Relaxed surfaces of Ba3GeO (Pnma)

Miller indices refer to the conventional cell with roughly a = 7.6 Å, b = 10.7 Å, c = 7.5 Å. A slab's termination, or an adsorbate's site, needn't be the most stable one. Unless it was free, the lattice is the bulk crystal's, which may come from another functional.

A (121) slab (60 Ba, 20 Ge and 20 O atoms), relaxed in PBEsol:
100
Lattice="10.594 0 0 -0.1373 14.9975 0 0 0 34.1085" pbc="T T F"
Ba 7.833 4.453 8.222
Ba 2.552 6.835 8.229
Ba 8.009 11.935 8.249
Ba 2.488 14.327 8.245
Ba 5.322 9.287 9.232
Ba 5.391 1.552 9.526
Ba 0.052 2.234 9.53
O 2.729 1.418 9.584
O 7.991 2.348 9.579
O 2.711 8.962 9.571
O 7.887 9.827 9.597
Ge -0.043 5.633 9.682
Ge 5.294 5.775 9.805
Ba -0.005 9.395 9.773
Ge 5.343 13.156 9.781
Ge 0.035 12.998 9.888
Ba 2.822 11.396 11.039
Ba 2.997 3.849 11.107
Ba 7.855 7.363 11.119
Ba 8.188 14.862 11.108
Ba 2.407 0.198 11.831
Ba 7.707 3.54 11.839
Ba 2.911 7.707 11.812
Ba 7.581 11.093 11.803
Ba 0.056 5.555 12.889
Ge 10.567 2.054 13.046
Ge 5.168 1.933 13.185
Ge 0.195 9.319 13.227
O 2.68 5.539 13.339
O 8.018 5.749 13.318
Ba -0.01 12.616 13.289
O 2.616 13.024 13.337
O 7.928 13.265 13.316
Ba 5.267 13.625 13.272
Ge 5.421 9.251 13.391
Ba 5.335 5.69 13.682
Ba 8.278 7.901 14.817
Ba 3.016 10.942 14.848
Ba 8.555 0.292 14.919
Ba 2.403 3.412 14.853
Ba 2.24 7.262 15.445
Ba 8.32 4.107 15.508
Ba 7.599 11.614 15.524
Ba 2.336 14.63 15.579
Ba 5.408 1.844 16.479
Ge 5.187 13.314 16.909
Ba 5.334 8.867 17.004
Ge 10.376 13.218 17.045
O 2.751 1.904 17.054
O 8.048 1.904 17.054
Ge 5.583 5.587 17.064
O 2.683 9.403 17.054
O 7.98 9.403 17.054
Ba 0.031 9.938 17.104
Ge 0.178 5.491 17.2
Ba 0.095 1.963 17.63
Ba 3.03 4.175 18.53
Ba 8.361 7.191 18.585
Ba 7.639 14.698 18.601
Ba 3.125 11.543 18.663
Ba 7.541 3.515 19.189
Ba 3.1 0.396 19.255
Ba 2.35 7.863 19.261
Ba 7.682 10.904 19.292
Ba 0.03 13.115 20.427
Ge -0.055 9.554 20.718
Ba 0.098 5.18 20.837
O 8.032 5.54 20.793
O 2.75 5.781 20.772
Ba 5.376 6.189 20.819
O 7.942 13.056 20.791
O 2.686 13.266 20.769
Ge 0.335 1.874 20.923
Ge 5.171 9.486 20.881
Ge 5.53 1.753 21.062
Ba 5.31 13.25 21.219
Ba 8.39 0.268 22.269
Ba 3.096 3.609 22.278
Ba 8.379 7.712 22.306
Ba 2.454 11.098 22.297
Ba 7.772 3.943 23
Ba 8.104 11.442 22.989
Ba 2.369 14.956 23.001
Ba 2.543 7.409 23.07
Ge 5.331 5.807 24.22
Ge 0.023 5.649 24.328
Ba 5.371 9.41 24.336
Ge 0.071 13.03 24.304
Ge 5.409 13.172 24.427
O 8.106 1.46 24.529
O 2.774 2.39 24.524
O 8.073 8.978 24.512
O 2.655 9.843 24.538
Ba 5.451 1.573 24.579
Ba 0.112 2.256 24.583
Ba 0.043 9.518 24.877
Ba 2.878 4.478 25.863
Ba 7.951 6.87 25.86
Ba 2.814 11.97 25.879
Ba 8.127 14.352 25.886

A (100) slab (24 Ba, 8 Ge and 8 O atoms), relaxed in PBEsol:
40
Lattice="7.4424 0 0 0 10.6166 0 0 0 30.3629" pbc="T T F"
Ba 5.135 5.409 8.182
Ba 5.135 10.516 8.182
Ba 0.471 7.962 9.355
O 7.185 5.424 9.567
O 7.185 10.5 9.567
Ba 7.331 2.654 9.653
Ge 4.065 2.654 9.757
Ge 3.889 7.962 9.887
Ba 2.151 0.264 11.047
Ba 2.151 5.044 11.047
Ba 5.877 5.658 11.798
Ba 5.877 10.267 11.798
Ge 0.177 2.654 12.977
Ba 3.202 7.962 13.235
O 3.631 0 13.273
Ba 4.212 2.654 13.296
O 3.631 5.309 13.273
Ge 7.418 7.962 13.587
Ba 1.591 0.4 14.872
Ba 1.591 4.908 14.872
Ba 5.312 5.708 15.49
Ba 5.312 10.217 15.49
Ge 3.697 2.654 16.776
O 7.352 0 17.09
Ba 6.923 2.654 17.128
O 7.352 5.308 17.09
Ba 0.491 7.962 17.067
Ge 3.898 7.962 17.386
Ba 2.155 0.349 18.565
Ba 2.155 4.959 18.565
Ba 5.872 5.572 19.316
Ba 5.872 10.353 19.316
Ge 0.168 2.654 20.476
Ge 0.344 7.962 20.606
Ba 3.61 7.962 20.71
O 3.464 0.116 20.796
O 3.464 5.192 20.796
Ba 4.192 2.654 21.007
Ba 1.414 0.101 22.181
Ba 1.414 5.207 22.181

A (001) slab (24 Ba, 8 Ge and 8 O atoms), relaxed in PBEsol with the first 16 atoms held:
40
Lattice="7.5395 0 0 0 10.6166 0 0 0 30.1577" pbc="T T F"
Ba 7.416 2.654 12.661
Ge 3.523 7.962 13.132
O 0 0 13.218
O 0 5.308 13.218
Ge 4.017 2.654 13.305
Ba 0.124 7.962 13.775
Ba 2.143 0.411 14.815
Ba 2.143 4.897 14.815
Ba 5.913 0.411 15.342
Ba 5.913 4.897 15.342
Ba 3.893 7.962 16.382
O 3.77 0 16.939
Ge 0.247 2.654 16.853
O 3.77 5.308 16.939
Ge 7.293 7.962 17.026
Ba 3.646 2.654 17.496
Ba 6.083 0.062 8.106
Ba 6.083 5.247 8.106
Ba 3.61 7.962 9.186
O 4.032 5.368 9.53
O 4.032 10.557 9.53
Ge 7.311 2.654 9.55
Ge 7.211 7.962 9.739
Ba 3.685 2.654 9.816
Ba 1.57 5.57 11.017
Ba 1.57 10.355 11.017
Ba 5.349 5.648 11.745
Ba 5.349 10.276 11.745
Ba 1.579 5.648 18.413
Ba 1.579 10.276 18.413
Ba 5.34 5.57 19.141
Ba 5.34 10.355 19.141
Ba 7.455 2.654 20.342
Ge 3.441 7.962 20.418
Ge 3.541 2.654 20.607
O 0.262 5.368 20.628
O 0.262 10.557 20.628
Ba 7.38 7.962 20.971
Ba 2.313 0.062 22.051
Ba 2.313 5.247 22.051

A (120) slab (36 Ba, 12 Ge and 12 O atoms), relaxed in PBEsol:
60
Lattice="7.4424 0 0 0 18.4415 0 0 0 28.4462" pbc="T T F"
Ba 1.072 16.662 8.037
Ba 6.286 7.507 8.101
Ba 3.258 4.951 8.994
Ba 4.166 14.175 8.955
O 7.372 0.007 9.128
O 0.124 9.241 9.127
Ba 1.856 10.992 9.096
Ge 7.385 13.798 9.198
Ba 5.714 1.866 9.277
Ge 0.028 4.696 9.315
Ba 1.778 1.399 10.18
Ba 5.802 10.768 10.207
Ge 3.345 16.936 10.742
O 3.731 3.228 10.794
Ge 4.116 7.824 10.839
O 3.679 12.409 10.75
Ba 0.83 7.749 11.07
Ba 6.624 17.008 11.093
Ba 1.746 13.954 11.816
Ba 5.514 4.909 11.951
Ba 1.666 4.301 12.394
Ba 5.528 13.688 12.49
Ba 3.201 10.678 12.879
Ba 4.253 1.595 13.018
Ge 0.022 1.5 13.085
Ge 7.415 10.934 13.171
O 0.08 6.178 13.322
O 7.36 15.386 13.3
Ba 1.938 17.106 13.686
Ba 5.763 8.111 13.792
Ba 2.041 7.354 14.654
Ba 5.659 16.8 14.76
O 3.638 0.079 15.146
O 3.801 9.287 15.124
Ge 3.694 4.53 15.276
Ba 0.532 13.87 15.428
Ge 3.744 13.965 15.361
Ba 6.922 4.787 15.567
Ba 1.807 1.777 15.956
Ba 5.387 11.164 16.052
Ba 1.793 10.556 16.495
Ba 5.467 1.511 16.63
Ba 4.552 7.716 17.377
Ba 2.903 16.899 17.353
Ge 0.395 7.641 17.607
O 7.4 3.056 17.696
O 0.01 12.237 17.653
Ge 7.066 16.97 17.705
Ba 2.081 4.697 18.239
Ba 5.499 14.066 18.266
Ge 3.749 10.769 19.132
Ge 3.664 1.666 19.248
Ba 1.992 13.599 19.169
O 3.845 6.224 19.32
O 3.651 15.458 19.318
Ba 5.577 4.472 19.35
Ba 0.445 1.29 19.491
Ba 6.979 10.514 19.452
Ba 2.565 7.958 20.345
Ba 4.793 17.245 20.409

A (120) slab (60 Ba, 20 Ge and 20 O atoms), relaxed in PBEsol:
100
Lattice="7.4424 0 0 0 18.4415 0 0 0 37.1271" pbc="T T F"
Ba 1.067 16.619 7.996
Ba 6.23 7.568 8.096
Ba 3.228 4.938 8.949
Ba 4.186 14.138 8.924
Ba 1.893 10.924 9.046
O 0.105 9.262 9.128
Ge 7.403 13.724 9.092
O 0.007 18.435 9.114
Ge 7.439 4.761 9.278
Ba 5.823 1.897 9.383
Ba 1.912 1.282 10.169
Ba 5.818 10.791 10.281
Ge 3.385 16.839 10.724
O 3.715 3.252 10.777
O 3.682 12.405 10.768
Ge 4.074 7.882 10.869
Ba 0.779 7.745 11.074
Ba 6.663 17.016 11.089
Ba 1.683 13.918 11.707
Ba 5.44 5.031 11.892
Ba 1.604 4.254 12.284
Ba 5.428 13.767 12.508
Ba 3.189 10.661 12.921
Ge 0.033 1.432 12.994
Ba 4.268 1.69 13.142
O 7.384 15.416 13.236
O 0.068 6.2 13.257
Ge 7.38 10.974 13.271
Ba 2.075 17.007 13.712
Ba 5.827 8.152 14.006
Ba 2.132 7.255 14.547
Ba 5.81 16.906 14.753
Ge 3.648 4.426 15.224
O 3.707 0.089 15.253
O 3.713 9.29 15.252
Ba 0.556 13.814 15.281
Ba 6.886 4.774 15.423
Ge 3.808 14.106 15.423
Ba 1.61 1.644 15.874
Ba 5.281 11.27 16.164
Ba 1.575 10.407 16.512
Ba 5.326 1.563 16.849
Ge 0.094 7.566 17.352
Ba 3.15 16.882 17.417
O 0.015 3.113 17.49
O 7.412 12.348 17.484
Ba 4.279 7.892 17.582
Ge 7.341 17.138 17.645
Ba 2.135 4.684 18.118
Ba 5.794 14.322 18.365
Ba 2.072 13.473 18.762
Ba 5.857 4.669 19.009
Ba 0.557 1.461 19.545
Ge 3.619 10.656 19.482
O 3.736 6.24 19.637
O 3.69 15.446 19.643
Ba 6.871 10.912 19.71
Ge 3.815 1.787 19.775
Ba 1.605 7.79 20.278
Ba 5.296 17.388 20.615
Ba 1.56 16.525 20.963
Ba 5.331 7.709 21.253
Ba 3.165 4.579 21.705
Ge 0.087 13.689 21.704
Ba 4.277 13.981 21.846
O 7.434 0.063 21.875
Ge 7.369 4.927 21.903
O 7.428 9.264 21.874
Ba 2.089 10.889 22.374
Ba 5.853 2.098 22.58
Ba 2.106 1.201 23.122
Ba 5.796 10.788 23.415
O 3.789 3.153 23.871
O 3.663 12.378 23.891
Ge 3.659 16.821 23.856
Ba 0.547 7.663 23.985
Ge 3.754 7.921 24.134
Ba 6.91 17.133 24.206
Ba 1.707 14.027 24.619
Ba 5.325 5.099 24.843
Ba 1.719 4.322 25.235
Ba 5.404 13.877 25.42
Ba 2.941 10.778 26.039
Ba 4.501 1.608 26.053
Ge 0.353 1.471 26.258
O 7.436 6.1 26.35
Ge 7.106 10.955 26.403
O 7.403 15.39 26.359
Ba 2.097 17.003 26.846
Ba 5.633 8.071 26.958
Ba 2.102 7.456 27.744
Ge 3.718 4.592 27.849
O 3.826 0.091 27.999
O 3.728 9.359 28.013
Ge 3.682 14.071 28.035
Ba 5.614 16.871 28.081
Ba 6.95 4.415 28.178
Ba 0.465 13.656 28.203
Ba 2.509 1.785 29.031
Ba 4.788 11.175 29.131

A (201) slab (48 Ba, 16 Ge and 16 O atoms), relaxed in PBEsol:
80
Lattice="10.6166 0 0 0 16.6853 0 0 0 29.2518" pbc="T T F"
Ba 2.88 16.009 7.781
O 4.803 15.022 8.355
Ge 2.688 6.335 8.56
Ba 4.954 3.735 8.903
Ba 0.382 3.753 8.874
Ba 2.754 9.574 8.923
Ba 5.023 12.736 9.085
Ba 0.141 12.34 9.179
O 5.192 9.871 9.732
O 0.101 9.964 9.711
Ba 10.509 7.364 9.885
Ge 2.666 1.665 10.01
Ba 5.473 7.295 9.957
Ba 7.82 10.152 10.027
Ge 8.12 1.971 10.066
Ba 5.979 16.214 10.124
Ba 10.194 16.238 10.275
Ge 7.999 13.244 10.991
O 5.292 4.948 11.234
O 0.044 5.017 11.204
Ge 2.534 12.954 11.342
Ba 7.981 4.757 11.404
Ba 2.657 5.349 11.611
Ba 4.767 10.403 12.22
Ba 0.411 10.303 12.287
Ba 5.019 2.51 12.433
Ba 0.314 2.562 12.424
Ba 2.718 16.122 12.453
Ge 7.925 8.265 12.69
O 10.6 16.55 12.798
O 5.339 16.524 12.894
Ba 7.952 0.408 13.176
Ba 5.757 13.938 13.317
Ge 2.657 8.168 13.354
Ba 10.211 13.928 13.365
Ba 10.268 6.193 13.726
Ba 5.659 6.139 13.771
Ge 7.993 3.476 14.472
Ba 7.936 11.011 14.475
O 5.293 11.592 14.612
O 10.602 11.559 14.639
Ge 2.685 2.989 14.78
Ba 2.628 12.14 14.777
Ba 0.351 0.326 15.48
Ba 4.96 0.272 15.526
Ba 0.449 9.212 15.935
Ba 4.903 9.222 15.886
Ge 7.965 14.982 15.898
Ba 2.644 6.056 16.075
O 0.031 6.627 16.358
O 5.292 6.601 16.454
Ge 2.617 14.885 16.561
Ba 5.622 3.903 16.828
Ba 10.327 3.955 16.818
Ba 8.026 7.028 16.799
Ba 10.075 12.747 17.032
Ba 5.719 12.847 16.965
Ba 7.965 1.116 17.64
Ba 2.673 1.708 17.848
Ge 7.842 10.196 17.91
O 5.353 1.448 18.048
O 10.601 1.517 18.018
Ge 2.69 9.906 18.26
Ba 4.886 6.912 18.977
Ba 0.67 6.937 19.128
Ge 2.812 4.494 19.186
Ge 7.974 4.8 19.242
Ba 2.512 12.998 19.225
Ba 0.164 15.855 19.295
Ba 5.201 15.786 19.367
O 5.41 13.187 19.541
O 10.501 13.279 19.519
Ba 5.449 10.81 20.073
Ba 10.331 10.414 20.167
Ba 10.262 2.729 20.349
Ba 8.062 13.577 20.329
Ba 5.69 2.712 20.378
Ge 7.997 0.13 20.692
O 10.111 8.128 20.897
Ba 8.188 7.141 21.471

A (112) slab (48 Ba, 16 Ge and 16 O atoms), relaxed in PBEsol with the first 31 atoms held:
80
Lattice="13.0214 0 0 -4.2905 14.3714 0 0 0 28.1058" pbc="T T F"
Ba 10.786 7.298 11.642
O 0 5.781 11.909
O -2.145 12.967 11.909
Ba 2.235 4.264 12.176
Ba -0.053 11.278 12.281
Ba 3.721 0.714 12.494
Ge 8.818 4.594 12.527
Ba 7.118 7.946 12.465
Ba 9.562 1.394 12.698
Ge 6.387 11.435 12.735
Ba 1.277 7.812 13.163
O 4.328 3.152 13.501
O 2.183 10.338 13.501
Ba 3.088 12.863 13.839
Ba -0.906 4.91 14.304
Ge -2.021 9.24 14.267
Ge -0.162 1.71 14.475
Ba 4.935 5.59 14.508
Ba -2.752 12.729 14.536
Ba 4.418 9.397 14.721
Ba 6.42 2.04 14.825
O 8.656 0.523 15.093
O 6.511 7.708 15.093
Ba 6.601 13.377 15.36
Ba 8.603 6.019 15.464
Ba 2.752 2.688 15.649
Ba 8.087 9.826 15.677
Ge 0.162 13.707 15.71
Ge 2.021 6.177 15.919
Ba 0.906 10.506 15.882
Ba 9.933 2.554 16.346
Ba 12.584 1.344 8.006
Ba 10.269 8.82 8.109
Ba 2.233 11.674 8.236
Ba 5.29 1.512 8.301
Ba 4.242 4.982 8.47
Ge 10.752 5.384 8.451
Ge 8.447 12.389 8.631
Ba 6.49 9.813 8.812
Ba 8.879 2.654 8.91
O 6.296 3.701 8.879
O 4.347 11.035 9.046
Ba -1.576 13.03 9.287
Ba 0.701 6.577 9.392
Ba 7.838 6.059 9.494
Ge 2.369 2.283 9.577
Ge -0.061 9.693 9.614
Ba 5.481 13.22 9.91
O 10.922 1.364 10.011
O 8.636 8.432 10.15
Ba 11.792 3.709 10.863
Ge 2.319 14.299 10.872
Ge 4.332 6.717 11.207
Ba 3.5 9.945 11.17
Ba 9.296 10.74 11.339
Ba 0.015 0.119 11.505
Ba 5.941 3.473 11.467
O 8.597 12.254 16.837
O 10.793 5.078 16.861
Ba -1.193 7.528 17.037
Ba 3.533 13.969 17.359
Ge 4.184 10.775 17.544
Ba 0.64 0.239 17.722
Ge 6.718 3.589 17.669
Ba 5.893 7.615 17.943
Ba 0.03 3.794 18.021
O 2.132 2.448 18.103
Ba -2.123 10.923 18.235
O 0.183 10.019 18.262
Ba 4.376 0.939 18.533
Ge 9.028 8.373 18.461
Ba 2.241 8.138 18.564
Ge 10.722 0.85 18.856
Ba 7.015 11.769 18.867
Ba 3.821 4.541 18.992
Ba 9.369 5.244 19.021
O 4.058 6.809 19.305
Ba 1.612 11.743 19.504
O 2.114 14.202 19.545
Ba 7.869 1.543 20.341

A (140) slab (60 Ba, 20 Ge and 20 O atoms), relaxed in PBEsol with the first 40 atoms held:
100
Lattice="7.4424 0 0 0 31.9721 0 0 0 27.7138" pbc="T T F"
Ba 2.124 10.303 11.655
Ba 5.845 26.776 11.827
Ge 0.087 4.235 11.897
Ba 3.164 20.337 11.938
Ba 4.278 4.584 12.02
O 3.721 12.461 11.979
O 3.721 28.447 11.979
Ge 7.356 20.687 12.061
Ba 1.597 30.118 12.132
Ba 5.318 14.619 12.303
Ba 1.597 13.859 12.907
Ge 3.635 7.791 13.149
Ba 5.318 30.332 13.078
O 0 0.031 13.231
O 0 16.017 13.231
Ba 0.557 23.893 13.19
Ba 6.885 8.14 13.272
Ge 3.808 24.242 13.313
Ba 2.124 1.701 13.384
Ba 5.845 18.174 13.555
Ba 2.124 17.415 14.159
Ba 5.845 1.915 14.33
Ge 0.087 11.347 14.401
Ba 3.164 27.449 14.442
O 3.721 3.586 14.483
Ba 4.278 11.696 14.524
O 3.721 19.572 14.483
Ba 1.597 5.257 14.635
Ge 7.356 27.798 14.565
Ba 5.318 21.73 14.807
Ba 1.597 20.97 15.411
Ba 5.318 5.471 15.582
O 0 7.142 15.735
Ge 3.635 14.902 15.653
O 0 23.128 15.735
Ba 0.557 31.005 15.694
Ba 6.885 15.252 15.776
Ge 3.808 31.354 15.816
Ba 2.124 8.813 15.887
Ba 5.845 25.286 16.058
Ba 1.097 31.775 7.922
Ba 6.159 16 8.023
Ba 0.294 10.283 8.283
Ba 7.191 26.254 8.278
Ba 2.26 19.15 8.386
O 7.356 1.781 8.536
Ba 5.326 3.258 8.545
O 0.108 17.87 8.603
Ge 3.587 9.817 8.833
Ge 3.957 25.712 8.8
Ba 1.737 3.412 9.28
Ba 5.888 19.684 9.346
Ba 3.315 13.101 9.375
Ba 1.98 23.069 9.376
Ba 4.103 29.169 9.411
O 3.542 21.085 9.529
O 3.831 5.151 9.583
Ba 5.407 7.279 9.593
Ge 7.349 29.213 9.669
Ge 7.419 13.417 9.779
Ba 1.853 6.995 10.251
Ge 3.366 0.794 10.435
Ba 5.488 23.284 10.429
O 7.425 8.913 10.492
O 0.071 24.896 10.533
Ge 4.08 17.165 10.598
Ba 6.689 0.833 10.831
Ba 0.783 16.687 10.777
Ba 2.086 26.506 11.127
Ba 5.756 10.922 11.192
Ba 2.034 24.667 16.522
Ba 5.807 9.083 16.587
Ba 2.968 2.784 16.882
Ba 4.504 18.902 16.937
Ge 0.359 18.424 17.116
O 3.792 10.693 17.181
O 3.704 26.676 17.222
Ge 7.087 2.822 17.278
Ba 1.766 12.305 17.285
Ba 5.574 28.594 17.462
Ge 3.698 22.172 17.935
Ge 3.628 6.376 18.044
Ba 1.685 28.31 18.121
O 0.109 30.438 18.131
O 7.263 14.504 18.185
Ba 0.382 6.42 18.303
Ba 5.701 12.52 18.338
Ba 7.036 22.488 18.339
Ba 5.458 0.205 18.434
Ba 2.166 15.905 18.368
Ge 0.236 9.876 18.914
Ge 7.308 25.772 18.88
O 3.829 17.719 19.111
Ba 1.605 0.359 19.169
O 3.635 1.836 19.178
Ba 5.981 16.439 19.328
Ba 3.47 9.335 19.436
Ba 4.015 25.306 19.431
Ba 2.438 19.589 19.691
Ba 4.819 3.814 19.792

A (201) slab (48 Ba, 16 Ge and 16 O atoms), relaxed in PBEsol with the first 32 atoms held:
80
Lattice="10.6166 0 0 0 16.6853 0 0 0 29.2123" pbc="T T F"
Ba 0.411 0.369 12.356
Ba 4.897 0.369 12.356
Ba 0.411 9.182 12.594
Ba 4.897 9.182 12.594
Ba 2.654 6.111 12.724
Ge 7.962 14.929 12.827
O 0 6.552 13.086
O 5.308 6.552 13.086
Ge 2.654 14.861 13.345
Ba 7.962 6.993 13.448
Ba 5.719 3.922 13.577
Ba 10.206 3.922 13.577
Ba 5.719 12.735 13.816
Ba 10.206 12.735 13.816
Ba 7.962 0.976 14.626
Ge 7.962 10.06 14.586
O 0 1.529 14.767
O 5.308 1.529 14.767
Ba 2.654 2.082 14.909
Ge 2.654 9.683 14.948
Ba 0.411 7.008 15.719
Ba 4.897 7.008 15.719
Ba 0.411 15.821 15.957
Ba 4.897 15.821 15.957
Ba 2.654 12.75 16.087
Ge 7.962 4.883 16.19
O 0 13.191 16.449
O 5.308 13.191 16.449
Ge 2.654 4.814 16.708
Ba 7.962 13.632 16.811
Ba 5.719 10.561 16.94
Ba 10.206 10.561 16.94
Ba 7.962 5.226 8.039
Ba 2.654 5.515 8.21
O 0.047 4.871 8.378
O 5.261 4.871 8.378
Ge 2.654 12.967 8.671
Ba 0.415 10.336 8.954
Ba 4.893 10.336 8.954
Ba 2.654 16.211 9.209
Ba 0.172 2.612 9.293
Ba 5.136 2.612 9.293
Ge 7.962 8.347 9.831
O 0.058 16.507 9.886
O 5.25 16.507 9.886
Ba 7.962 0.134 10.113
Ba 5.485 13.96 10.052
Ba 10.44 13.96 10.052
Ge 2.654 8.254 10.158
Ba 5.574 6.291 10.435
Ba 10.351 6.291 10.435
Ge 7.962 3.29 11.118
O 0.007 11.545 11.309
O 5.302 11.545 11.309
Ba 7.962 11.095 11.392
Ge 2.654 3.05 11.468
Ba 2.654 12 11.673
Ba 5.733 2.738 17.112
Ba 10.192 2.738 17.112
Ba 7.962 7.763 17.833
Ge 7.962 0.13 18.004
Ba 2.654 8.518 18.079
O 5.313 8.106 18.24
O 10.612 8.106 18.24
Ge 2.654 16.554 18.372
Ba 0.359 13.47 19.119
Ba 4.95 13.47 19.119
Ge 7.962 11.374 19.218
Ge 2.654 11.349 19.325
Ba 2.654 2.975 19.397
Ba 0.131 5.794 19.455
Ba 5.177 5.794 19.455
O 5.403 3.035 19.688
O 10.522 3.035 19.688
Ba 5.531 0.643 20.16
Ba 10.394 0.643 20.16
Ba 7.962 3.569 20.339
Ba 5.717 9.403 20.539
Ba 10.208 9.403 20.539
Ge 7.962 6.767 20.854

A (312) slab (72 Ba, 24 Ge and 24 O atoms), relaxed in PBEsol with the first 44 atoms held:
120
Lattice="14.9982 0 0 3.6611 19.4347 0 0 0 28.7957" pbc="T T F"
Ba 11.603 1.132 12.119
O 5.685 3.316 12.354
O 13.184 3.316 12.354
Ba 14.765 5.501 12.59
Ba 16.916 14.305 12.721
Ge 5.47 14.707 12.712
Ba 9.938 14.811 12.851
Ba 3.468 4.709 13.071
Ge 13.217 14.852 13.113
Ba 11.091 4.782 13.271
Ba 7.264 5.298 13.299
O 1.928 6.924 13.376
O 9.427 6.924 13.376
Ba 11.589 8.55 13.453
Ba 7.762 9.066 13.481
Ge 9.297 18.431 13.639
Ba 15.385 9.138 13.681
Ba 12.577 18.472 13.901
Ge 17.045 18.576 14.04
Ba 5.598 18.977 14.031
Ba 4.088 8.347 14.162
O 5.669 10.532 14.398
O 13.168 10.532 14.398
Ba 7.25 12.716 14.633
Ba 5.74 2.086 14.765
Ge 9.292 2.487 14.756
Ba 13.76 2.592 14.895
Ba 10.951 11.925 15.114
Ge 2.041 2.632 15.157
Ba 3.576 11.997 15.315
Ba 14.747 12.513 15.342
O 9.411 14.139 15.42
O 16.91 14.139 15.42
Ba 4.074 15.765 15.497
Ba 15.245 16.281 15.524
Ge 13.119 6.211 15.682
Ba 7.87 16.354 15.725
Ba 1.4 6.252 15.945
Ge 5.868 6.356 16.084
Ba 9.42 6.758 16.075
Ba 11.571 15.562 16.206
O 5.653 17.747 16.442
O 13.152 17.747 16.442
Ba 11.072 0.497 16.677
Ba 16.524 16.9 7.884
Ba 15.731 6.217 8.085
Ge 13.366 16.441 8.376
O 1.777 8.319 8.578
Ba 3.69 9.955 8.586
Ba 9.82 0.461 8.824
Ba 11.251 14.077 9.061
Ba 14.911 9.865 9.196
Ba 7.326 10.02 9.245
Ba 11.329 10.245 9.158
Ba 14.951 13.737 9.314
Ge 12.965 0.247 9.399
O 12.951 11.999 9.426
O 5.58 11.684 9.468
Ba 3.847 13.804 9.631
Ba 12.527 3.891 9.81
Ba 5.781 4.611 9.935
Ba 7.654 13.548 10.137
O 16.922 15.482 10.127
Ge 2.217 4.255 10.163
Ge 9.388 3.845 10.349
O 9.401 15.4 10.408
Ba 11.062 17.501 10.455
Ge 13.048 7.573 10.592
Ba 9.508 6.94 10.657
Ba 2.587 7.515 10.925
Ge 5.878 7.783 11.024
Ba 3.563 17.541 11.14
Ba 15.281 1.749 11.205
Ba 14.773 17.059 11.19
Ba 3.923 1.455 11.277
Ge 16.875 11.292 11.349
Ba 7.323 17.095 11.273
O 13.018 19.073 11.303
O 5.724 19.141 11.479
Ge 9.468 11.3 11.7
Ba 7.781 1.735 11.923
Ba 5.068 11.253 11.968
Ba 13.087 11.828 12.024
Ge 16.786 9.629 16.661
Ba 13.364 9.306 16.772
Ba 18.541 19.314 16.888
Ba 6.363 10.083 16.951
O 5.581 1.994 17.299
Ge 9.639 9.771 17.258
Ba 3.736 0.243 17.544
O 13.312 1.981 17.478
Ba 3.978 4.043 17.539
Ge 5.677 13.528 17.474
Ba 11.076 19.423 17.493
Ba 7.754 3.641 17.631
Ba 11.57 3.946 17.567
Ge 13.183 13.268 17.989
Ba 8.983 13.651 18.056
Ba 16.984 14.076 18.288
Ba 15.296 3.515 18.39
O 1.849 5.614 18.38
Ba 3.67 7.747 18.512
Ge 9.166 16.955 18.457
Ge 16.809 17.335 18.487
O 9.408 5.572 18.627
Ba 5.625 16.525 18.805
Ba 13.603 17.08 19.001
Ba 7.492 7.549 19.202
O 5.581 9.154 19.169
Ba 11.415 7.247 19.267
Ge 9.671 1.451 19.361
O 13.285 9.098 19.351
Ba 15.52 10.936 19.461
Ba 15.041 6.999 19.648
Ba 11.682 10.953 19.628
O 2.449 12.25 19.877
Ba 12.804 1.121 19.98
Ba 4.653 11.521 19.952
Ge 12.979 4.614 20.393
Ba 9.785 4.223 20.853

A (130) slab (48 Ba, 16 Ge and 16 O atoms), relaxed in PBEsol with the first 30 atoms held:
80
Lattice="7.4424 0 0 0 24.9861 0 0 0 28.4565" pbc="T T F"
O 3.721 2.314 12.009
O 0 14.807 12.009
Ba 1.597 3.961 12.328
Ba 5.845 16.922 12.548
Ge 0.087 10.043 12.705
Ba 0.557 22.648 12.758
Ba 4.278 10.379 12.863
Ge 3.808 22.983 12.915
Ba 2.124 16.105 13.073
Ba 5.318 4.079 13.292
O 0 5.727 13.611
O 3.721 18.22 13.611
Ba 2.124 7.374 13.93
Ba 5.318 20.334 14.149
Ge 3.635 13.456 14.307
Ba 3.164 1.075 14.359
Ge 7.356 1.41 14.517
Ba 6.885 13.791 14.464
Ba 1.597 19.518 14.674
Ba 5.845 7.492 14.894
O 3.721 9.139 15.213
O 0 21.632 15.213
Ba 1.597 10.786 15.532
Ba 5.845 23.747 15.751
Ge 0.087 16.869 15.909
Ba 0.557 4.487 15.961
Ge 3.808 4.822 16.119
Ba 4.278 17.204 16.066
Ba 2.124 22.93 16.276
Ba 5.318 10.904 16.495
Ba 7.198 0.474 8.068
Ba 3.483 13.006 8.14
Ba 1.152 5.999 8.333
Ba 5.14 18.684 8.497
Ge 0.195 12.482 8.639
Ge 3.937 24.894 8.56
Ba 1.92 22.169 8.871
O 0.057 7.941 9.104
Ba 5.81 9.845 9.1
O 3.747 20.481 9.144
Ba 4.115 3.333 9.536
Ba 0.445 15.694 9.484
Ge 7.359 3.263 9.776
Ba 1.93 9.487 9.897
Ge 3.767 15.949 9.93
Ba 5.447 22.262 10.022
O 0.133 23.913 10.13
O 3.816 11.455 10.198
Ba 2.043 0.489 10.939
Ge 3.372 6.639 11.028
Ba 5.491 13.321 11.066
Ba 2.942 19.228 11.197
Ba 6.679 6.885 11.262
Ge 7.141 19.621 11.289
Ba 1.708 12.752 11.495
Ba 5.774 0.663 11.583
O 0.033 12.472 17.016
O 3.791 24.982 17.082
Ba 2.042 14.131 17.253
Ba 5.503 2.038 17.388
Ba 3.01 8.007 17.477
Ba 6.73 20.573 17.519
Ge 3.385 20.277 17.829
Ge 7.133 8.053 17.939
Ba 1.59 1.471 18.127
O 0.086 3.6 18.31
Ba 5.506 14.275 18.371
O 3.897 16.18 18.377
Ba 1.566 17.561 18.741
Ba 5.488 5.372 18.849
Ge 0.037 23.66 18.808
Ge 3.639 11.486 19.021
Ba 0.459 11.133 19.19
Ba 4.266 23.69 19.226
Ba 1.644 5.38 19.561
O 3.629 6.877 19.718
O 7.311 19.249 19.667
Ba 5.165 18.035 19.786
Ba 1.202 21.076 20.473
Ba 4.734 8.811 20.567
